Relaxed surfaces of Hf3Ge (Pm-3m)

Miller indices refer to the conventional cell with roughly a = 4.3 Å. A slab's termination, or an adsorbate's site, needn't be the most stable one. Unless it was free, the lattice is the bulk crystal's, which may come from another functional.

A (111) slab (6 Ge and 18 Hf atoms), relaxed in r2SCAN:
24
Lattice="6.0615 0 0 3.0308 5.2495 0 0 0 27.3731" pbc="T T F"
Ge 0 0 7.48
Hf 4.569 2.638 7.563
Hf 7.554 2.638 7.563
Hf 6.062 5.223 7.563
Hf 1.531 0.884 9.971
Hf 4.531 0.884 9.971
Hf 3.031 3.482 9.971
Ge 6.062 3.5 9.969
Hf 6.062 1.748 12.444
Hf 4.545 4.375 12.444
Hf 7.578 4.375 12.444
Ge 3.031 1.75 12.467
Ge 0 0 14.906
Hf 3.031 0.001 14.929
Hf 1.517 2.624 14.929
Hf 4.545 2.624 14.929
Hf 1.5 0.866 17.402
Hf 4.561 0.866 17.402
Hf 3.031 3.517 17.402
Ge 6.062 3.5 17.404
Hf 6.062 1.776 19.81
Hf 4.569 4.361 19.81
Hf 7.554 4.361 19.81
Ge 3.031 1.75 19.893

A (100) slab (4 Ge and 12 Hf atoms), relaxed in r2SCAN with the first 8 atoms held:
16
Lattice="4.2862 0 0 0 4.2862 0 0 0 30.0016" pbc="T T F"
Hf 2.143 0 11.786
Hf 0 2.143 11.786
Ge 0 0 13.929
Hf 2.143 2.143 13.929
Hf 2.143 0 16.072
Hf 0 2.143 16.072
Ge 0 0 18.215
Hf 2.143 2.143 18.215
Hf 2.143 0 7.587
Hf 0 2.143 7.587
Ge 0 0 9.65
Hf 2.143 2.143 9.657
Hf 2.143 0 20.394
Hf 0 2.143 20.394
Ge 0 0 22.393
Hf 2.143 2.143 22.537

A (311) slab (8 Ge and 24 Hf atoms), relaxed in r2SCAN with the first 12 atoms held:
32
Lattice="6.0615 0 0 3.0308 10.0519 0 0 0 25.3386" pbc="T T F"
Hf 3.031 1.828 11.377
Ge 6.062 1.828 11.377
Hf 4.546 6.854 11.377
Hf 7.577 6.854 11.377
Hf 1.515 4.112 12.669
Hf 4.546 4.112 12.669
Hf 3.031 9.138 12.669
Ge 6.062 9.138 12.669
Hf 1.515 1.371 13.962
Hf 4.546 1.371 13.962
Ge 3.031 6.397 13.962
Hf 6.062 6.397 13.962
Hf 6.062 9.788 7.659
Ge 3.031 10.048 7.709
Hf 1.507 2.253 8.828
Hf 4.555 2.253 8.828
Hf 3.031 7.333 8.762
Ge 6.062 7.347 8.886
Ge 3.031 4.577 10.003
Hf 6.062 4.674 9.967
Hf 4.55 9.602 10.156
Hf 7.574 9.602 10.156
Ge 6.062 3.634 15.214
Hf 3.031 3.693 15.174
Hf 4.568 8.693 15.231
Hf 7.555 8.693 15.231
Hf 4.544 5.889 16.447
Hf 7.579 5.889 16.447
Ge 3.031 0.917 16.52
Hf 6.062 0.947 16.523
Hf 1.502 3.131 17.606
Hf 4.559 3.131 17.606

A (211) slab (14 Ge and 42 Hf atoms), relaxed in r2SCAN:
56
Lattice="6.0615 0 0 0 14.8477 0 0 0 27.2487" pbc="T T F"
Hf 1.529 0.132 7.741
Hf 4.532 0.132 7.741
Ge 0 2.496 8.427
Hf 3.031 2.462 8.464
Hf 3.031 9.658 8.497
Ge 0 10.03 8.547
Hf 1.463 4.954 9.251
Hf 4.599 4.954 9.251
Hf 1.537 12.373 9.256
Hf 4.525 12.373 9.256
Hf 0 7.538 9.936
Ge 3.031 7.389 10.091
Ge 3.031 0.01 10.174
Hf 0 14.807 10.238
Hf 1.528 2.495 11.019
Hf 4.534 2.495 11.019
Hf 1.546 9.922 11.039
Hf 4.516 9.922 11.039
Ge 0 4.98 11.803
Hf 3.031 4.972 11.797
Ge 0 12.365 11.915
Hf 3.031 12.397 11.916
Hf 1.495 7.423 12.677
Hf 4.567 7.423 12.677
Hf 1.516 0.004 12.831
Hf 4.546 0.004 12.831
Hf 0 2.475 13.624
Ge 3.031 2.475 13.624
Hf 0 9.898 13.624
Ge 3.031 9.898 13.624
Hf 1.516 4.945 14.417
Hf 4.546 4.945 14.417
Hf 1.495 12.374 14.571
Hf 4.567 12.374 14.571
Ge 0 7.432 15.334
Hf 3.031 7.4 15.332
Ge 0 14.817 15.446
Hf 3.031 14.825 15.452
Hf 1.528 2.454 16.23
Hf 4.534 2.454 16.23
Hf 1.546 9.875 16.21
Hf 4.516 9.875 16.21
Hf 0 4.989 17.01
Ge 3.031 4.939 17.075
Ge 3.031 12.408 17.158
Hf 0 12.259 17.313
Hf 1.537 7.424 17.993
Hf 4.525 7.424 17.993
Hf 1.463 14.843 17.997
Hf 4.599 14.843 17.997
Ge 0 9.767 18.702
Ge 0 2.453 18.822
Hf 3.031 2.487 18.785
Hf 3.031 10.139 18.751
Hf 1.529 4.818 19.508
Hf 4.532 4.818 19.508

A (211) slab (7 Ge and 21 Hf atoms), relaxed in r2SCAN with the first 12 atoms held:
28
Lattice="6.0615 0 0 0 7.4238 0 0 0 26.3738" pbc="T T F"
Hf 1.515 2.475 11
Hf 4.546 2.475 11
Ge 0 4.949 11.875
Hf 3.031 4.949 11.875
Hf 1.515 0 12.749
Hf 4.546 0 12.749
Hf 0 2.475 13.624
Ge 3.031 2.475 13.624
Hf 1.515 4.949 14.499
Hf 4.546 4.949 14.499
Ge 0 0 15.374
Hf 3.031 0 15.374
Hf 1.524 0.114 7.705
Hf 4.538 0.114 7.705
Hf 3.031 2.444 8.385
Ge 0 2.475 8.394
Hf 1.501 4.953 9.262
Hf 4.561 4.953 9.262
Ge 3.031 0.008 10.136
Hf 0 7.388 10.193
Hf 1.536 2.464 16.202
Hf 4.526 2.464 16.202
Ge 3.031 5.017 17.122
Hf 0 4.878 17.266
Hf 1.503 0.04 17.956
Hf 4.559 0.04 17.956
Ge 0 2.393 18.695
Hf 3.031 2.741 18.712

A (221) slab (16 Ge and 48 Hf atoms), relaxed in r2SCAN:
64
Lattice="6.0615 0 0 0 18.1846 0 0 0 26.4298" pbc="T T F"
Hf 1.594 1.585 7.703
Hf 4.468 1.585 7.703
Hf 3.031 7.97 8.213
Ge 0 7.867 8.291
Ge 3.031 17.214 8.309
Hf 0 17.258 8.355
Hf 1.535 5.503 8.861
Hf 4.526 5.503 8.861
Hf 1.502 14.75 9.048
Hf 4.559 14.75 9.048
Ge 0 12.22 9.612
Ge 3.031 3.006 9.749
Hf 3.031 12.134 9.668
Hf 0 2.985 9.77
Hf 1.51 9.536 10.17
Hf 4.551 9.536 10.17
Hf 1.505 0.503 10.452
Hf 4.556 0.503 10.452
Ge 3.031 7.042 10.93
Hf 0 6.976 11.052
Ge 0 16.174 11.159
Hf 3.031 16.18 11.196
Hf 1.526 4.519 11.777
Hf 4.536 4.519 11.777
Hf 1.52 13.688 11.83
Hf 4.542 13.688 11.83
Hf 0 11.074 12.395
Ge 3.031 11.116 12.369
Ge 0 2.004 12.595
Hf 3.031 1.99 12.593
Hf 1.513 8.582 13.099
Hf 4.548 8.582 13.099
Hf 1.513 17.684 13.331
Hf 4.548 17.684 13.331
Ge 0 6.078 13.835
Hf 3.031 6.092 13.836
Hf 0 15.193 14.035
Ge 3.031 15.15 14.061
Hf 1.52 12.579 14.599
Hf 4.542 12.579 14.599
Hf 1.526 3.563 14.652
Hf 4.536 3.563 14.652
Hf 3.031 10.087 15.234
Ge 0 10.092 15.271
Hf 0 1.106 15.378
Ge 3.031 1.04 15.5
Hf 1.505 7.579 15.977
Hf 4.556 7.579 15.977
Hf 1.51 16.731 16.259
Hf 4.551 16.731 16.259
Hf 0 5.097 16.66
Ge 3.031 5.077 16.681
Ge 0 14.047 16.818
Hf 3.031 14.133 16.762
Hf 1.502 11.517 17.382
Hf 4.559 11.517 17.382
Hf 1.535 2.579 17.569
Hf 4.526 2.579 17.569
Ge 0 0.215 18.139
Hf 0 9.009 18.075
Ge 3.031 9.053 18.121
Hf 3.031 0.113 18.217
Hf 1.594 6.497 18.727
Hf 4.468 6.497 18.727

A (221) slab (8 Ge and 24 Hf atoms), relaxed in r2SCAN with the first 12 atoms held:
32
Lattice="6.0615 0 0 3.0308 9.0923 0 0 0 25.7154" pbc="T T F"
Ge 3.031 7.072 11.072
Hf 6.062 7.072 11.072
Hf 1.515 4.546 11.786
Hf 4.546 4.546 11.786
Hf 3.031 2.021 12.501
Ge 6.062 2.021 12.501
Hf 4.546 8.587 13.215
Hf 7.577 8.587 13.215
Hf 3.031 6.062 13.929
Ge 6.062 6.062 13.929
Hf 1.515 3.536 14.644
Hf 4.546 3.536 14.644
Hf 1.585 1.566 7.646
Hf 4.476 1.566 7.646
Ge 6.062 8.105 8.229
Hf 3.031 8.118 8.295
Hf 4.534 5.601 8.929
Hf 7.589 5.601 8.929
Hf 6.062 3.025 9.719
Ge 3.031 3.068 9.669
Hf 1.51 0.516 10.371
Hf 4.551 0.516 10.371
Hf 6.062 1.041 15.25
Ge 3.031 1 15.382
Hf 4.539 7.6 16.143
Hf 7.584 7.6 16.143
Ge 3.031 5.007 16.773
Hf 6.062 5.086 16.76
Hf 1.534 2.473 17.437
Hf 4.528 2.473 17.437
Ge 6.062 0.136 18.025
Hf 3.031 0.01 18.116

A (310) slab (16 Ge and 48 Hf atoms), relaxed in r2SCAN with the first 20 atoms held:
64
Lattice="8.5723 0 0 0 13.554 0 0 0 25.8432" pbc="T T F"
Ge 0 1.355 11.566
Ge 4.286 1.355 11.566
Hf 0 8.132 11.566
Hf 4.286 8.132 11.566
Hf 2.143 6.099 12.244
Hf 6.429 6.099 12.244
Hf 2.143 12.876 12.244
Hf 6.429 12.876 12.244
Hf 0 4.066 12.922
Hf 4.286 4.066 12.922
Ge 0 10.843 12.922
Ge 4.286 10.843 12.922
Hf 2.143 2.033 13.599
Hf 6.429 2.033 13.599
Hf 2.143 8.81 13.599
Hf 6.429 8.81 13.599
Hf 0 0 14.277
Hf 4.286 0 14.277
Ge 0 6.777 14.277
Ge 4.286 6.777 14.277
Hf 0 6.817 7.793
Ge 0 13.433 7.823
Hf 1.948 11.323 8.256
Hf 6.625 11.323 8.256
Hf 2.172 4.84 8.363
Hf 6.4 4.84 8.363
Hf 0 2.728 8.779
Ge 0 9.428 8.941
Ge 4.286 9.664 8.922
Hf 4.286 2.778 8.986
Hf 2.297 7.612 9.45
Hf 6.275 7.612 9.45
Hf 2.105 0.681 9.523
Hf 6.467 0.681 9.523
Ge 0 5.42 10.193
Ge 4.286 5.458 10.24
Hf 4.286 12.243 10.206
Hf 0 12.114 10.347
Hf 2.118 3.35 10.903
Hf 6.454 3.35 10.903
Hf 2.134 10.182 10.958
Hf 6.438 10.182 10.958
Hf 2.168 4.783 14.94
Hf 6.404 4.783 14.94
Hf 2.152 11.505 14.885
Hf 6.42 11.505 14.885
Hf 4.286 9.572 15.497
Ge 0 2.675 15.604
Hf 0 9.443 15.637
Ge 4.286 2.712 15.65
Hf 2.181 7.451 16.32
Hf 6.392 7.451 16.32
Hf 1.989 0.52 16.393
Hf 6.583 0.52 16.393
Hf 0 5.354 16.857
Ge 0 12.023 16.921
Ge 4.286 12.258 16.902
Hf 4.286 5.405 17.064
Hf 2.114 3.292 17.481
Hf 6.458 3.292 17.481
Hf 2.339 10.364 17.587
Hf 6.234 10.364 17.587
Ge 4.286 8.253 18.02
Hf 4.286 1.315 18.05

A (310) slab (8 Ge and 24 Hf atoms), relaxed in r2SCAN with the first 10 atoms held:
32
Lattice="4.2862 0 0 0 13.554 0 0 0 25.8432" pbc="T T F"
Ge 0 1.355 11.566
Hf 0 8.132 11.566
Hf 2.143 6.099 12.244
Hf 2.143 12.876 12.244
Hf 0 4.066 12.922
Ge 0 10.843 12.922
Hf 2.143 2.033 13.599
Hf 2.143 8.81 13.599
Hf 0 0 14.277
Ge 0 6.777 14.277
Ge 0 13.394 7.813
Hf 2.143 11.455 8.172
Hf 2.143 4.828 8.359
Hf 0 2.721 8.855
Ge 0 9.566 8.968
Hf 2.143 0.669 9.438
Hf 2.143 7.6 9.433
Ge 0 5.458 10.173
Hf 0 12.166 10.342
Hf 2.143 3.343 10.887
Hf 2.143 10.157 10.943
Hf 2.143 4.773 14.922
Hf 2.143 11.501 14.876
Ge 0 2.677 15.616
Hf 0 9.506 15.658
Hf 2.143 0.569 16.325
Hf 2.143 7.465 16.278
Hf 0 5.33 16.894
Ge 0 12.227 16.907
Hf 2.143 3.318 17.496
Hf 2.143 10.56 17.551
Hf 0 1.356 18.15
